Relaxed structures: amorphous SiO2/HfO2 with an oxide layer of 75% Nb and 25% Sm

Each slab has the added oxide between SiO2 below and HfO2 above. Learned potentials melted, quenched and relaxed it. DFT then relaxed only its middle, for up to 12 steps.

A slab (Hf24Nb6O114Si24Sm2), relaxed in r2SCAN:
170
Lattice="10.5 0 0 0 10.5 0 0 0 30" pbc="T T F"
O 4.976 3.59 5.459
O 7.311 4.863 5.511
O 5.118 6.359 5.519
O 6.064 8.851 5.572
O 5.819 0.955 5.66
O 8.28 0.032 5.792
O 0.345 1.408 5.838
O 8.697 2.614 5.765
O 3.318 1.573 5.938
Si 5.746 4.946 5.976
Si 4.845 2.131 6.211
Si 5.002 7.804 6.249
O 3.46 8.271 6.175
Si 6.719 10.214 6.196
Si 9.296 1.217 6.341
Si 8.514 4.124 6.323
O 9.864 5.05 6.269
Si 1.825 1.175 6.516
O 1.703 10.051 6.521
O 1.164 7.209 6.726
Si 2.095 8.552 7.001
Si 0.31 5.913 7.3
O 5.679 4.941 7.608
O 5.481 2.404 7.721
O 1.847 2.175 7.803
O 7.958 3.794 7.82
O 5.318 7.782 7.849
O 6.62 9.999 7.833
O 9.252 0.925 7.971
O 1.253 4.799 8.033
Si 6.4 3.652 8.292
O 9.771 6.56 8.326
O 2.117 8.838 8.6
Si 1.799 3.466 8.782
Si 5.643 9.071 8.783
O 8.858 8.914 9
O 4.357 10.012 9.1
Si 8.984 0.019 9.27
O 3.285 3.777 9.381
Si 9.409 7.497 9.597
O 5.93 3.947 9.832
Si 2.99 9.516 9.781
O 10.308 0.284 10.141
O 1.003 2.757 10.059
O 7.706 0.465 10.16
O 6.059 8.422 10.156
O 8.141 6.859 10.336
O 2.325 0.35 10.381
Si 4.423 4.169 10.492
Si 0.997 1.235 10.664
O 0.009 7.623 10.8
O 3.363 8.341 10.833
O 3.86 5.675 10.987
Si 7.074 7.722 11.174
Si 7.388 0.156 11.739
Si 3.336 7.017 11.742
O 4.556 3.228 11.793
O 5.983 0.884 12.03
O 7.546 9.034 12.008
O 6.445 6.569 12.07
O 0.722 1.268 12.273
Si 0.275 7.684 12.431
O 1.885 7.192 12.509
O 8.621 0.726 12.605
Si 4.913 1.927 12.734
O 0.062 9.269 12.874
Si 10.104 0.337 13.09
O 3.519 1.286 13.097
O 4.222 7.124 13.132
Si 5.724 6.495 13.497
O 10.156 6.684 13.506
O 0.992 4.027 13.952
O 5.682 2.397 14.143
O 5.616 5.033 14.068
Sm 1.898 2.119 14.38
O 10.272 0.994 14.546
O 6.425 7.482 14.538
O 8.434 4.366 14.63
O 6.369 10.211 14.761
Hf 10.24 5.124 14.927
Sm 2.587 7.314 14.954
Hf 6.713 3.963 15.332
Nb 5.829 1.21 15.826
O 7.677 2.036 15.837
O 3.894 0.927 15.862
O 1.021 8.586 15.89
O 4.165 8.605 15.893
Nb 5.941 8.719 15.907
O 1.372 5.804 16.073
O 3.923 5.878 16.121
Hf 9.548 1.707 16.443
O 2.772 3.124 16.362
O 9.228 6.532 16.357
O 1.119 0.946 16.595
O 10.387 3.519 16.7
O 5.579 2.815 16.934
Nb 2.738 4.856 17.035
O 9.364 10.24 16.985
O 6.887 4.894 17.172
O 6.853 7.78 17.243
Nb 0.553 9.55 17.324
O 6.055 10.427 17.258
Nb 2.848 1.185 17.456
Nb 8.035 6.326 17.651
O 2.442 9.942 18.113
O 9.504 1.933 18.628
O 4.057 4.757 18.605
O 1.832 2.241 18.73
O 1.631 5.13 18.714
O 9.328 5.086 18.715
O 4.226 1.519 18.861
Hf 5.688 3.58 18.924
O 0.063 8.623 18.889
Hf 0.246 3.598 18.99
O 4.749 8.865 19.18
Hf 5.802 0.007 19.316
O 8.017 7.211 19.466
O 6.737 1.972 19.667
O 6.775 4.842 19.937
O 7.645 10.077 19.938
Hf 2.981 5.068 20.35
Hf 9.182 8.719 20.324
Hf 8.588 1.525 20.37
Hf 3.219 9.024 20.382
Hf 8.537 5.442 20.516
Hf 2.911 1.835 20.55
O 3.116 7.029 20.62
O 2.036 0.105 20.676
O 1.679 3.547 20.777
O 4.425 3.509 20.798
O 9.502 3.493 20.783
O 4.595 0.109 21.004
O 9.847 0.068 20.982
O 9.892 6.959 21.06
O 3.368 1.778 22.593
O 8.619 1.774 22.592
O 3.37 5.271 22.587
O 8.618 5.276 22.588
O 3.368 8.788 22.585
O 8.616 8.787 22.584
O 0.643 1.777 22.791
O 5.894 1.773 22.782
O 0.64 5.274 22.785
O 5.892 5.269 22.788
O 0.641 8.778 22.781
O 5.89 8.773 22.785
Hf 4.775 0.024 23.073
Hf 10.025 0.026 23.076
Hf 4.775 3.52 23.079
Hf 10.027 3.523 23.079
Hf 4.781 7.022 23.075
Hf 10.028 7.026 23.072
Hf 2.111 1.775 24.179
Hf 7.358 1.771 24.174
Hf 2.113 5.274 24.17
Hf 7.363 5.27 24.173
Hf 2.112 8.778 24.169
Hf 7.363 8.775 24.17
O 3.401 0.026 24.547
O 8.65 0.023 24.549
O 8.65 3.525 24.547
O 3.405 7.027 24.54
O 8.655 7.027 24.541
O 0.959 0.023 24.603
O 6.208 0.024 24.599
O 0.962 3.527 24.605
O 3.403 3.525 24.551
O 6.211 3.519 24.604
O 0.966 7.026 24.593
O 6.216 7.021 24.599

A slab (Hf24Nb6O114Si24Sm2), relaxed in r2SCAN:
170
Lattice="10.5 0 0 0 10.5 0 0 0 31" pbc="T T F"
O 4.485 0.013 5.39
O 4.401 7.62 5.453
O 4.502 2.638 5.936
O 2.312 8.982 6.03
Si 3.951 9.093 5.989
O 3.802 5.15 6.132
Si 5.057 1.201 6.387
O 6.688 1.162 6.552
Si 4.222 6.594 6.733
O 2.048 3.235 6.764
Si 3.596 3.694 6.781
O 0.42 6.954 7.167
Si 1.615 8.083 7.239
O 8.996 0.065 7.439
O 10.227 4.294 7.39
O 5.656 6.439 7.476
O 4.698 9.013 7.453
O 2.917 7.122 7.648
O 8.428 6.353 7.665
Si 7.608 0.792 7.868
O 4.47 0.941 7.904
Si 0.862 3.185 7.865
Si 9.959 5.845 7.906
O 0.477 1.61 8.047
O 0.916 9.347 8.04
Si 10.395 0.1 8.301
O 4.059 3.789 8.328
Si 6.963 6.134 8.368
Si 5.059 10.08 8.6
O 8.03 2.126 8.739
O 6.933 4.547 8.658
O 6.671 10.283 8.767
O 1.39 3.783 9.291
O 10.11 5.738 9.502
Si 7.16 3.216 9.569
O 6.697 7.112 9.633
Si 4.195 3.17 9.818
O 10.146 0.03 9.898
O 5.71 2.607 9.889
O 4.782 9.21 9.955
O 3.379 1.866 10.273
Si 0.533 4.709 10.387
Si 5.705 8.006 10.574
O 3.981 4.373 10.925
O 7.746 3.421 11.075
O 2.1 10.385 11.143
Si 0.515 10.087 11.189
O 4.681 6.982 11.325
O 0.364 8.476 11.302
O 10.323 3.699 11.353
O 1.2 5.891 11.354
O 6.784 8.583 11.642
Si 3.065 1.089 11.681
Si 0.348 7.072 12.096
O 9.202 6.777 12.349
O 4.394 0.409 12.377
O 10.423 0.472 12.436
Nb 4.625 5.4 12.389
Si 7.141 3.042 12.527
O 6.774 1.464 12.696
O 2.402 2.099 12.7
O 5.881 4.051 12.792
Nb 7.878 7.923 13.041
Sm 0.41 2.744 13.2
O 8.9 9.404 13.275
Si 5.604 0.568 13.438
O 6.058 6.749 13.537
O 0.969 7.233 13.557
O 8.221 3.438 13.697
O 3.451 5.397 13.78
Si 10.083 10.329 14.03
O 6.059 9.598 14.058
O 1.182 9.787 14.223
O 3.815 8.285 14.576
O 5.225 1.496 14.727
O 10.108 1.289 14.758
O 1.551 3.798 14.917
Nb 1.972 8.216 14.938
O 7.74 7.781 14.985
Nb 5.612 7.857 15.036
Si 8.126 3.801 15.299
O 9.439 4.653 15.633
O 9.655 9.557 15.584
O 6.83 4.703 15.675
Nb 2.702 4.844 15.678
O 2.674 1.534 15.929
O 1.545 6.419 15.853
O 7.952 2.412 16.109
O 4.384 3.766 16.139
O 4.76 6.253 16.067
Nb 4.355 1.612 16.406
Sm 0.852 0.394 16.589
Si 5.521 4.902 16.59
O 1.882 8.883 16.602
O 6.3 8.28 16.823
Hf 8.344 8.809 16.819
O 4.739 10.41 16.924
Hf 10.424 5.686 17.03
O 7.491 0.172 17.414
Si 8.166 1.65 17.517
O 2.023 4.598 17.504
O 9.132 7.128 17.509
O 9.715 1.477 17.977
O 5.707 4.706 18.159
O 10.029 4.27 18.413
Hf 5.611 9.341 18.441
O 10.243 9.494 18.419
O 4.444 2.111 18.505
O 7.539 2.663 18.648
O 1.818 1.063 18.689
O 0.642 6.611 18.793
O 3.62 9.571 19.041
O 7.769 8.682 19.218
Hf 1.513 4.865 19.488
Hf 5.724 3.263 19.584
O 5.16 7.664 19.582
Hf 9.896 7.923 19.573
Hf 0.149 0.632 19.654
O 6.011 0.217 19.867
Hf 3.428 0.857 19.938
Hf 8.857 3.876 19.992
O 7.653 5.485 20.056
O 2.751 6.165 20.16
Hf 3.259 8.086 20.447
O 9.936 2.235 20.723
O 1.222 8.536 20.744
O 4.914 4.737 20.831
O 2.092 3.41 20.893
O 10.401 4.99 20.853
Hf 6.117 6.393 20.87
Hf 7.453 9.842 20.904
O 9.481 9.934 20.971
O 7.132 2.961 21.072
O 1.663 0.72 21.215
O 4.568 2.198 21.293
O 3.882 10.028 21.519
O 9.671 7.376 21.776
O 6.986 8.15 21.753
O 4.158 7.392 22.128
Hf 3.523 4.003 22.218
Hf 0.792 2.224 22.332
Hf 0.298 9.131 22.614
Hf 6.145 2.26 22.742
Hf 0.363 5.742 22.7
O 6.798 5.879 22.75
O 6.968 0.104 22.823
O 2.424 5.474 22.967
Hf 3.327 0.383 23.202
O 0.017 3.808 23.249
O 10.476 0.64 23.345
Hf 8.19 7.426 23.284
O 2.575 2.311 23.375
O 7.997 2.514 23.54
O 5.209 3.935 23.477
O 2.042 9.438 23.506
O 0.955 7.349 23.754
Hf 3.047 7.507 23.758
O 9.132 9.105 23.901
O 5.043 1.125 24.026
O 9.253 5.848 23.99
Hf 6.083 9.691 24.439
Hf 8.765 0.764 24.46
Hf 5.851 5.648 24.5
O 4.163 9.239 24.458
O 6.649 7.719 24.61
Hf 8.889 3.891 24.675
O 4.097 6.379 25.002
O 7.235 4.649 25.474
O 7.323 0.072 25.63
O 9.488 2.235 25.579

A slab (Hf24Nb6O114Si24Sm2), relaxed in r2SCAN:
170
Lattice="10.5 0 0 0 10.5 0 0 0 30" pbc="T T F"
O 0.985 2.749 5.415
O 1.237 5.369 5.542
O 4.037 5.784 5.613
O 2.121 0.061 5.789
O 10.129 0.573 5.79
O 2.299 7.861 5.767
O 9.185 4.072 5.998
Si 1.067 1.28 6.124
Si 0.334 4.105 6.112
O 6.572 4.59 6.101
Si 2.515 6.272 6.09
O 8.583 8.67 6.095
O 7.373 2.01 6.177
O 6.233 7.219 6.161
Si 5.492 5.781 6.427
Si 7.741 3.559 6.629
O 6.373 9.893 6.634
Si 1.964 9.177 6.664
Si 9.562 9.841 6.703
Si 7.108 8.425 6.793
Si 7.122 0.737 7.192
O 0.416 9.106 7.214
O 8.574 0.166 7.719
O 1.441 1.63 7.693
O 0.587 4.054 7.713
O 2.531 6.176 7.708
O 5.068 5.57 7.987
O 2.905 9.26 7.99
O 7.752 3.458 8.284
O 3.155 3.699 8.258
O 6.284 1.317 8.449
Si 1.657 3.068 8.43
O 7.347 8.009 8.353
Si 3.575 5.255 8.542
Si 6.928 2.556 9.381
Si 2.604 9.333 9.605
Si 7.882 8.314 9.82
O 9.442 8.778 9.816
O 1.226 10.197 9.943
O 1.155 3.035 9.953
O 3.498 5.553 10.096
O 2.214 7.82 10.061
O 6.688 9.287 10.248
O 5.88 3.395 10.328
O 3.997 9.905 10.319
O 8.006 1.986 10.445
Si 10.396 9.694 10.788
Si 2.426 6.462 10.906
O 7.877 7.097 10.916
O 1.133 5.488 11.128
Si 5.44 9.819 11.123
Si 1.001 3.852 11.339
O 9.241 0.115 11.482
O 6.237 0.623 11.701
Si 7.878 0.994 11.731
Si 5.835 3.885 11.909
O 10.081 3.458 12.044
O 0.675 8.954 12.018
O 5.476 5.448 12.065
O 2.227 3.306 12.2
O 3.181 6.883 12.255
O 5.192 8.784 12.341
O 7.355 3.737 12.533
Si 8.262 6.964 12.463
O 4.754 3.018 12.783
O 9.092 5.644 12.794
Si 8.901 4.051 12.998
Nb 4.906 7.037 13.012
O 9.136 8.134 13.243
O 8.012 1.413 13.301
Si 3.249 3.224 13.447
O 7.008 7.065 13.515
Nb 0.662 8.816 13.902
O 3.163 4.629 14.215
O 1.423 7.192 14.195
O 0.075 0.184 14.395
O 2.672 2.076 14.436
O 2.425 9.574 14.526
O 9.108 3.639 14.569
O 4.36 7.125 14.701
Nb 7.098 2.002 14.926
O 5.775 0.772 14.986
Nb 8.358 7.683 15.091
O 6.204 3.57 15.294
Hf 1.187 1.31 15.482
Hf 2.641 5.984 15.516
O 10.034 8.332 15.627
O 8.391 6.037 15.832
O 7.135 8.744 15.889
Si 2.788 9.383 16.089
O 0.831 5.497 16.304
Hf 9.598 4.458 16.46
O 7.66 1.18 16.585
O 2.489 7.878 16.644
O 4.275 9.592 16.644
O 0.301 2.634 16.831
O 4.132 5.467 16.803
Hf 6.125 10.203 16.781
O 1.765 10.443 16.794
Hf 5.794 4.342 17.176
O 4.323 2.778 17.279
O 7.936 3.657 17.279
Sm 0.508 7.515 17.858
O 6.321 6.107 18.076
O 9.418 5.826 18.328
Sm 4.347 7.33 18.283
O 6.258 8.768 18.409
O 5.911 0.794 18.525
O 9.155 8.567 18.492
O 9.481 0.791 18.568
Hf 7.764 2.051 18.63
O 2.292 6.255 18.616
O 2.485 1.385 18.889
Hf 0.54 2.147 18.933
O 6.097 3.306 19.016
Hf 7.709 7.294 18.998
Nb 4.362 2.335 19.059
O 9.18 3.11 19.593
O 0.93 9.1 19.648
O 0.999 3.939 19.658
O 4.048 9.111 19.815
O 3.576 3.757 19.895
Hf 9.45 9.928 20.06
Hf 9.64 4.96 20.18
Nb 2.474 5.333 20.185
Hf 5.986 9.975 20.169
Hf 2.458 10.264 20.176
O 7.651 0.895 20.47
O 4.026 6.343 20.542
O 7.667 8.817 20.496
O 0.613 0.964 20.634
O 4.359 1.009 20.626
O 8.001 6.138 20.576
O 0.705 6.236 20.673
O 2.46 5.021 22.273
O 5.969 5.026 22.269
O 9.466 5.025 22.276
O 2.462 10.269 22.271
O 5.971 10.273 22.269
O 9.472 10.272 22.265
O 2.465 2.293 22.471
O 5.967 2.297 22.461
O 9.466 2.3 22.463
O 2.475 7.546 22.468
O 5.974 7.549 22.46
O 9.477 7.547 22.468
Hf 0.713 1.179 22.754
Hf 4.217 1.182 22.756
Hf 7.719 1.181 22.75
Hf 0.723 6.43 22.761
Hf 4.223 6.433 22.755
Hf 7.723 6.432 22.756
Hf 2.465 3.764 23.856
Hf 5.968 3.766 23.85
Hf 9.466 3.765 23.856
Hf 2.475 9.015 23.857
Hf 5.976 9.014 23.851
Hf 9.476 9.018 23.852
O 0.717 5.054 24.233
O 4.216 5.056 24.223
O 7.714 5.058 24.228
O 0.718 10.304 24.226
O 4.22 10.306 24.225
O 7.728 10.306 24.22
O 0.712 2.613 24.283
O 4.22 2.617 24.281
O 7.715 2.615 24.279
O 0.728 7.862 24.288
O 4.23 7.865 24.283
O 7.723 7.865 24.281

A slab (Hf24Nb6O114Si24Sm2), relaxed in r2SCAN:
170
Lattice="10.5 0 0 0 10.5 0 0 0 30" pbc="T T F"
O 5.09 1.649 5.384
O 2.459 2.173 5.4
O 3.092 10.142 5.367
O 7.808 2.2 5.649
O 2.63 7.328 5.674
Si 3.602 1.123 5.87
O 6.095 4.151 5.911
O 10.441 2.784 5.964
O 9.418 0.23 6.128
Si 6.279 2.517 6.101
O 2.141 4.635 6.058
O 0.182 6.115 6.12
Si 3.26 8.761 6.217
Si 1.507 3.139 6.297
Si 9.194 1.832 6.426
Si 1.749 6.162 6.45
O 4.846 8.746 6.441
O 8.343 5.433 6.557
O 9.32 8.074 6.684
Si 6.777 5.261 6.901
O 6.265 6.781 6.856
O 7.219 9.412 6.979
Si 9.443 6.507 7.056
Si 8.832 9.543 7.08
Si 6.088 8.315 7.347
O 3.617 1.126 7.5
O 6.202 2.205 7.7
O 2.619 8.9 7.695
O 1.699 2.822 7.892
O 8.988 1.961 8.051
O 1.749 6.509 8.057
O 6.53 4.688 8.401
Si 3.077 2.262 8.528
O 4.138 3.494 8.628
O 9.324 9.931 8.579
O 9.465 6.393 8.687
Si 5.746 3.326 8.778
Si 2.61 7.685 8.769
O 5.972 8.357 8.979
O 3.969 6.852 9.083
Si 9.268 0.899 9.239
O 0.157 1.09 10.029
O 2.909 1.744 10.033
Si 5.129 7.424 10.065
O 2.194 8.319 10.16
O 8.082 1.06 10.309
O 6.093 3.009 10.308
Si 9.518 6.434 10.309
O 9.713 4.94 10.796
O 5.462 5.962 10.832
O 10.431 7.622 10.92
O 8.065 6.902 11.071
O 4.784 8.528 11.217
O 3.333 4.068 11.405
Sm 7.78 4.091 11.399
Si 2.832 2.497 11.467
Si 1.255 8.378 11.46
Si 0.473 0.901 11.614
O 8.455 9.468 11.791
Si 8.099 0.609 11.891
Si 4.595 5.015 11.887
O 1.161 9.942 11.868
O 1.34 2.219 12.024
O 6.303 0.129 12.158
Si 8.055 8.019 12.288
O 9.642 0.937 12.491
O 3.76 1.687 12.492
Si 5.455 9.231 12.53
O 7.611 2.101 12.558
O 5.66 4.089 12.692
O 1.793 7.542 12.733
Hf 5.64 2.046 12.86
O 4.006 6.096 12.932
O 6.576 8.122 12.972
O 8.337 4.705 13.603
O 8.969 7.503 13.558
O 4.437 9.635 13.707
Nb 2.662 6.555 14.152
O 1.052 5.594 14.611
O 5.513 1.479 14.709
Nb 8.605 6.041 14.697
O 2.698 8.066 15.231
Hf 3.899 0.293 15.325
O 1.685 0.98 15.405
O 8.855 0.768 15.488
O 3.68 5.568 15.591
O 7.108 6.175 15.776
Nb 0.013 0.346 16.057
O 0.262 8.995 16.133
Si 0.725 5.165 16.172
O 9.658 5.638 16.302
O 0.932 3.613 16.397
Sm 7.003 1.619 16.451
O 3.873 1.914 16.565
O 5.395 10.065 16.579
O 7.913 3.641 16.761
Nb 1.844 8.26 17.026
O 1.618 6.187 17.126
O 2.887 9.862 17.123
Hf 2.132 2.249 17.296
Nb 7.532 5.278 17.533
Hf 3.79 5.577 17.541
O 0.181 1.047 17.782
O 3.677 7.61 17.85
O 5.688 4.95 18.047
O 2.794 3.956 18.246
Nb 4.734 9.283 18.156
O 8.108 6.894 18.34
O 7.104 0.97 18.533
O 0.976 8.34 18.654
O 6.066 8.278 18.823
O 2.26 1.275 19.093
O 7.793 4.464 19.398
O 0.436 4.443 19.485
O 4.453 10.399 19.626
O 4.005 5.529 19.852
Hf 0.371 0.891 20.024
O 9.462 9.978 20.047
Hf 7.553 7.775 20.12
Hf 2.364 4.43 20.219
Hf 7.729 0.954 20.31
Hf 5.737 4.464 20.256
O 9.404 2.273 20.389
O 4.146 3.041 20.459
Hf 0.44 7.926 20.498
Hf 9.405 4.405 20.558
O 9.331 6.711 20.584
Hf 3.466 1.245 20.7
O 6.602 6.226 20.939
O 1.567 6.326 20.93
O 1.5 9.859 20.946
O 1.657 2.557 21.017
O 6.726 2.686 20.972
O 7.019 9.653 20.951
O 0.089 0.994 22.561
O 5.338 0.989 22.573
O 0.084 4.489 22.562
O 5.334 4.484 22.575
O 0.086 7.991 22.563
O 5.335 7.98 22.575
O 2.618 0.988 22.757
O 7.867 0.987 22.767
O 2.614 4.493 22.759
O 7.861 4.484 22.775
O 2.616 7.991 22.759
O 7.864 7.986 22.77
Hf 1.5 2.74 23.041
Hf 1.499 6.241 23.043
Hf 1.501 9.741 23.043
Hf 6.75 2.734 23.062
Hf 6.75 6.235 23.061
Hf 6.753 9.736 23.057
Hf 4.084 0.987 24.154
Hf 9.342 0.987 24.152
Hf 4.083 4.488 24.155
Hf 9.341 4.485 24.154
Hf 4.083 7.987 24.155
Hf 9.34 7.987 24.153
O 0.137 2.74 24.519
O 5.38 2.734 24.534
O 0.136 6.238 24.52
O 5.38 6.232 24.534
O 0.135 9.742 24.518
O 5.379 9.736 24.524
O 2.937 2.739 24.57
O 8.194 2.734 24.587
O 2.937 6.241 24.575
O 8.195 6.238 24.583
O 2.936 9.739 24.578
O 8.193 9.738 24.583

A slab (Hf24Nb6O114Si24Sm2), relaxed in r2SCAN:
170
Lattice="10.5 0 0 0 10.5 0 0 0 30" pbc="T T F"
O 4.387 8.602 5.36
O 2.157 7.042 5.5
O 7.006 9.18 5.525
O 1.742 9.541 5.578
O 4.971 0.527 5.77
O 9.665 8.575 5.787
Si 2.89 8.423 5.935
Si 5.517 9.542 6.076
O 5.868 2.868 6.214
O 2.182 4.626 6.239
O 10.315 5.756 6.179
O 10.125 0.453 6.307
O 7.888 6.806 6.283
O 8.047 4.34 6.384
Si 8.16 8.385 6.359
Si 0.329 9.527 6.397
O 3.144 2.26 6.523
Si 1.388 6 6.477
Si 4.702 1.822 6.681
O 0.4 2.81 6.698
Si 8.85 5.644 6.848
Si 1.938 3.24 7.002
Si 7.188 3.207 7.106
Si 9.874 1.693 7.279
O 8.286 2.009 7.262
O 3.113 8.473 7.552
O 5.635 9.435 7.69
O 0.643 9.047 7.935
O 1.496 6.551 8.008
O 8.072 8.752 7.953
O 4.987 1.571 8.274
O 8.966 5.626 8.472
Si 1.843 8.073 8.476
O 1.97 3.516 8.587
O 6.578 3.609 8.576
O 10.328 1.296 8.764
Si 6.776 9.222 8.817
Si 5.422 2.729 9.356
O 7.761 10.49 9.508
O 4.165 3.579 9.842
Si 9.224 0.68 9.89
Si 2.669 2.809 9.922
O 2.756 1.269 10.029
Si 9.109 5.439 10.013
O 2.029 8.126 10.084
O 6.009 8.628 10.083
O 0.112 4.98 10.242
O 7.967 4.495 10.627
O 8.895 2.056 10.69
O 6.254 2.317 10.713
O 8.88 6.849 10.795
O 9.991 10.237 11.036
Si 7.667 2.977 11.104
O 1.974 3.5 11.281
Si 1.053 4.759 11.519
Si 2.506 7.571 11.518
O 4.119 7.666 11.627
Si 5.547 8.385 11.609
O 1.958 6.081 11.8
Si 8.249 7.157 12.214
O 6.678 7.375 12.166
Si 9.554 9.974 12.569
O 8.055 0.09 12.675
O 7.725 3.224 12.723
O 10.434 4.591 12.739
O 5.621 9.625 12.677
O 9.282 8.309 12.838
O 1.95 8.423 12.815
O 8.349 6.136 13.507
Si 6.858 10.102 13.636
Nb 9 4.01 13.855
O 10.411 10.419 13.868
O 9.95 2.537 14.274
Si 1.965 8.149 14.4
O 6.505 0.837 14.639
O 7.471 8.854 14.581
O 2.908 6.848 14.78
O 0.442 7.805 14.947
Nb 9.164 7.312 14.953
O 3.985 1.472 15.101
O 7.38 3.595 15.176
Nb 5.792 2.647 15.284
O 4.586 4.256 15.328
O 2.396 9.439 15.265
O 9.716 5.404 15.382
Hf 10.464 1.077 15.539
O 1.972 4.152 16.081
Nb 3.34 5.51 16.052
Nb 3.507 0.178 16.247
O 4.939 9.572 16.431
O 8.985 0.384 16.575
O 1.646 1.114 16.749
O 9.948 2.892 16.726
O 8.636 7.639 16.685
Sm 7.149 9.524 16.732
Nb 0.257 4.567 16.926
O 5.728 2.154 16.985
O 1.732 6.238 17.335
O 4.511 6.266 17.321
O 9.596 5.536 18.039
O 3.694 0.7 18.28
Sm 8.701 1.782 18.466
O 6.843 0.38 18.6
Hf 1.931 1.851 18.697
O 0.815 3.668 18.691
O 7.008 8.121 18.815
O 0.055 8.635 18.78
O 3.492 8.576 18.79
O 3.651 3.173 18.878
O 6.955 3.16 18.915
O 0.175 0.946 18.98
Hf 1.769 7.398 18.991
Hf 5.342 1.898 19.052
Hf 5.026 7.189 19.076
Hf 9.019 7.23 19.057
O 3.213 6.233 19.825
O 5.569 5.548 20.032
O 0.421 6.388 20.058
O 8.482 5.753 20.3
Hf 7.057 9.733 20.34
O 8.695 0.388 20.425
O 2.078 0.679 20.413
Hf 3.68 4.417 20.437
Hf 0.004 4.5 20.39
Hf 3.561 9.851 20.403
Hf 0.056 9.99 20.366
O 5.284 0.468 20.539
Hf 7.129 4.349 20.464
O 8.93 3.235 20.806
O 5.267 8.402 20.823
O 8.838 8.436 20.806
O 1.821 8.621 20.849
O 5.309 3.148 20.902
O 1.834 3.567 20.924
O 0.079 4.415 22.528
O 3.579 4.416 22.53
O 7.081 4.413 22.529
O 0.087 9.667 22.524
O 3.586 9.662 22.525
O 7.081 9.665 22.527
O 0.08 1.89 22.722
O 3.582 1.888 22.715
O 7.078 1.887 22.72
O 0.076 7.139 22.723
O 3.58 7.137 22.725
O 7.084 7.135 22.717
Hf 1.831 3.005 23.008
Hf 5.329 3.007 23.01
Hf 8.829 3.005 23.01
Hf 1.829 8.253 23.008
Hf 5.333 8.253 23.009
Hf 8.83 8.255 23.008
Hf 0.082 0.418 24.108
Hf 3.583 0.417 24.107
Hf 7.079 0.42 24.111
Hf 0.075 5.668 24.113
Hf 3.577 5.667 24.115
Hf 7.08 5.669 24.112
O 1.834 1.563 24.532
O 5.328 1.568 24.538
O 8.828 1.568 24.537
O 1.828 4.372 24.484
O 5.327 4.375 24.485
O 8.828 4.375 24.484
O 1.824 6.814 24.538
O 5.333 6.816 24.536
O 8.826 6.819 24.543
O 1.835 9.622 24.479
O 5.334 9.624 24.481
O 8.834 9.628 24.476
